Relaxed structures from a DFT study of these cases:
- solid Y(C12H19N2)(C5H5)2 (C12H19N2 has SMILES CC(C)[N-]C(NC(C)C)=C1C=CC=C1); molecular crystal, 4 formula units per primitive cell
- gaseous Y(C12H19N2)(C5H5)2 (C12H19N2 has SMILES CC(C)[N-]C(NC(C)C)=C1C=CC=C1); 4 formula units per primitive cell

They can include metastable forms, forms that only their symmetry keeps from distorting, and reference structures, such as a clean host or a free molecule. Many lattices were held, and may come from another functional.

The crystal (Y(C12H19N2)(C5H5)2), relaxed in rev-vdW-DF2 with the lattice free:
{"group": "P2_1/c", "cell": {"a": 7.848, "b": 14.894, "c": 16.881, "beta": 92.67}, "sites": [["C", "4e", 0.0058, 0.5973, 0.3835], ["C", "4e", 0.0688, 0.5093, 0.373], ["C", "4e", 0.0724, 0.6904, 0.0914], ["C", "4e", 0.0782, 0.7432, 0.1615], ["C", "4e", 0.1106, 0.5632, 0.8468], ["C", "4e", 0.1374, 0.6589, 0.3671], ["C", "4e", 0.1437, 0.0123, 0.3962], ["C", "4e", 0.1814, 0.5465, 0.7724], ["C", "4e", 0.2265, 0.642, 0.0888], ["C", "4e", 0.2341, 0.0763, 0.3523], ["C", "4e", 0.239, 0.5167, 0.3487], ["C", "4e", 0.2414, 0.7305, 0.2002], ["C", "4e", 0.2573, 0.04, 0.2757], ["C", "4e", 0.2823, 0.6093, 0.346], ["C", "4e", 0.2981, 0.2105, 0.6839], ["C", "4e", 0.3275, 0.5861, 0.5595], ["C", "4e", 0.3294, 0.0537, 0.8051], ["C", "4e", 0.3318, 0.6667, 0.1565], ["C", "4e", 0.3779, 0.0847, 0.5924], ["C", "4e", 0.3798, 0.1171, 0.6781], ["C", "4e", 0.4253, 0.1866, 0.9755], ["C", "4e", 0.4811, 0.1037, 0.9302], ["H", "4e", 0, 0.0533, 0.8805], ["H", "4e", 0.0219, 0.2118, 0.8195], ["H", "4e", 0.0344, 0.1865, 0.4521], ["H", "4e", 0.0431, 0.6237, 0.8634], ["H", "4e", 0.1048, 0.0201, 0.4569], ["H", "4e", 0.1201, 0.1148, 0.0967], ["H", "4e", 0.1305, 0.7317, 0.3727], ["H", "4e", 0.1674, 0.2101, 0.6572], ["H", "4e", 0.1777, 0.5916, 0.7219], ["H", "4e", 0.2454, 0.0756, 0.5689], ["H", "4e", 0.2548, 0.6427, 0.5832], ["H", "4e", 0.2609, 0.5958, 0.0421], ["H", "4e", 0.278, 0.1416, 0.3738], ["H", "4e", 0.2852, 0.7379, 0.7556], ["H", "4e", 0.2859, 0.1958, 0.969], ["H", "4e", 0.288, 0.5787, 0.4966], ["H", "4e", 0.291, 0.2336, 0.7457], ["H", "4e", 0.2938, 0.5243, 0.5912], ["H", "4e", 0.3237, 0.0722, 0.228], ["H", "4e", 0.3722, 0.2398, 0.1515], ["H", "4e", 0.4034, 0.6359, 0.3276], ["H", "4e", 0.4104, 0.045, 0.9511], ["H", "4e", 0.4407, 0.1341, 0.5549], ["H", "4e", 0.4461, 0.0205, 0.5881], ["H", "4e", 0.4579, 0.6398, 0.1719], ["H", "4e", 0.4619, 0.1788, 0.0389], ["H", "4e", 0.4842, 0.6216, 0.801], ["H", "4e", 0.4891, 0.2473, 0.954], ["H", "4e", 0.4988, 0.159, 0.8152], ["N", "4e", 0.2949, 0.0512, 0.7281], ["N", "4e", 0.4323, 0.1122, 0.8454], ["Y", "4e", 0.0785, 0.5729, 0.2203]]}

A free molecule (22 C, 29 H, 2 N and 1 Y atoms), relaxed in rev-vdW-DF2:
54
pbc="F F F"
H -2.43 -0.624 -2.066
H -0.206 -2.197 -3.713
H -1.889 -2.049 -4.291
H -1.177 -3.66 -4.029
H -3.409 -3.259 -0.995
H -3.081 -4.288 -2.416
H -3.841 -2.695 -2.633
H -2.48 2.093 1.328
H -2.89 3.224 0.011
H -1.195 3.038 0.539
H -1.379 1.2 -2.787
H -0.668 2.595 -1.956
H -2.391 2.619 -2.411
H -0.987 -3.163 -1.563
H -2.913 0.857 -0.758
H 0.866 3.304 -0.57
H 2.444 3.518 1.579
H 1.719 1.2 -2.043
H 4.302 1.555 1.463
H 3.869 0.145 -0.794
H 2.446 -0.328 4.195
H 2.456 2.29 3.58
H -0.064 -1.253 3.856
H -0.036 2.984 2.804
H -1.595 0.774 2.979
H 3.423 -2.216 0.366
H 1.86 -2.752 2.489
H 1.847 -1.298 -1.628
H -0.697 -2.156 1.81
N -1.729 -1.248 -1.672
N -0.923 0.441 -0.2
C -1.214 -2.631 -3.641
C -3.09 -3.252 -2.047
C -2.14 2.501 0.366
C -1.576 1.981 -2.037
C -1.707 -2.618 -2.194
C -1.942 1.393 -0.664
C -0.896 -0.764 -0.719
C 1.693 2.641 -0.324
C 2.535 2.766 0.8
C 2.153 1.542 -1.104
C 3.5 1.726 0.745
C 3.278 0.991 -0.45
C 1.592 0.248 3.837
C 1.595 1.63 3.519
C 0.269 -0.235 3.67
C 0.289 1.991 3.109
C -0.532 0.83 3.203
C 2.344 -2.082 0.411
C 1.519 -2.367 1.53
C 1.518 -1.64 -0.649
C 0.183 -2.082 1.176
C 0.182 -1.616 -0.169
Y 1.195 0.395 1.155

A free molecule (22 C, 29 H, 2 N and 1 Y atoms), relaxed in rev-vdW-DF2:
54
pbc="F F F"
H -2.868 1.394 -0.673
H -3.024 3.238 -3.853
H -2.341 3.748 -2.284
H -3.918 2.912 -2.353
H -2.406 -0.457 -3.331
H -3.041 0.741 -4.491
H -3.961 0.364 -3.01
H -1.031 -0.732 3.047
H -2.045 -1.832 2.083
H -2.809 -0.67 3.2
H -2.052 2.425 1.184
H -1.166 1.816 2.595
H -2.948 1.8 2.595
H -1.183 1.69 -3.086
H -2.991 0.068 0.832
H -0.756 -3.194 0.754
H 0.996 -3.64 -1.234
H 0.654 -2.641 3.002
H 3.486 -3.329 -0.249
H 3.277 -2.75 2.369
H 0.661 0.86 3.34
H 2.724 -0.824 3.594
H 1.164 2.51 1.256
H 4.536 -0.236 1.672
H 3.581 1.847 0.251
H 3.475 0.644 -2.12
H 2.53 -1.809 -2.694
H 1.415 2.151 -1.23
H -0.125 -1.826 -2.148
N -2.042 1.275 -1.256
N -0.916 0.052 0.451
C -2.909 2.957 -2.796
C -2.947 0.497 -3.421
C -1.978 -0.815 2.493
C -2.054 1.653 1.969
C -2.203 1.609 -2.677
C -2.038 0.231 1.384
C -1.006 0.555 -0.757
C 0.327 -3.139 0.835
C 1.246 -3.379 -0.209
C 1.07 -2.846 2.017
C 2.556 -3.205 0.305
C 2.444 -2.907 1.688
C 1.539 0.833 2.698
C 2.633 -0.044 2.842
C 1.811 1.708 1.608
C 3.576 0.257 1.825
C 3.076 1.361 1.083
C 2.442 0.318 -2.008
C 1.944 -0.975 -2.312
C 1.361 1.122 -1.578
C 0.556 -0.983 -2.057
C 0.195 0.311 -1.586
Y 1.481 -0.715 0.444

A free molecule (22 C, 29 H, 2 N and 1 Y atoms), relaxed in rev-vdW-DF2:
54
pbc="F F F"
H 1.117 2.796 1.237
H 1.629 0.804 3.741
H 1.859 2.57 3.875
H 3.224 1.467 4.186
H 4.02 2.8 0.729
H 4.634 2.666 2.399
H 3.303 3.786 2.034
H -0.988 2.234 -2.531
H -2.082 3.389 -1.725
H -2.388 1.634 -1.609
H -1.021 2.601 1.806
H -2.455 2.008 0.949
H -1.979 3.719 0.798
H 3.151 0.716 1.782
H 0.05 3.102 -0.473
H -3.874 -1.872 -1.494
H -2.649 -3.98 -0.321
H -3.438 0.293 0.015
H -1.471 -3.096 1.937
H -1.926 -0.441 2.135
H 0.06 -3.85 -2.984
H -2.476 -2.958 -3.034
H 1.695 -1.726 -3.271
H -2.421 -0.271 -3.297
H 0.178 0.486 -3.444
H 1.034 -3.737 1.284
H 2.313 -3.291 -1.042
H 0.427 -1.345 2.381
H 2.488 -0.608 -1.392
N 1.534 1.868 1.238
N -0.131 1.016 -0.236
C 2.334 1.627 3.558
C 3.728 2.798 1.789
C -1.601 2.404 -1.635
C -1.596 2.689 0.87
C 2.722 1.686 2.079
C -0.754 2.34 -0.368
C 0.926 0.885 0.53
C -3.298 -1.849 -0.573
C -2.641 -2.951 0.035
C -3.052 -0.705 0.213
C -2.03 -2.486 1.231
C -2.267 -1.097 1.335
C -0.249 -2.808 -3.068
C -1.587 -2.337 -3.102
C 0.609 -1.692 -3.232
C -1.556 -0.929 -3.236
C -0.189 -0.531 -3.315
C 1.263 -2.761 0.861
C 1.938 -2.526 -0.365
C 0.979 -1.511 1.459
C 2.056 -1.131 -0.542
C 1.449 -0.499 0.58
Y -0.597 -1.395 -0.776
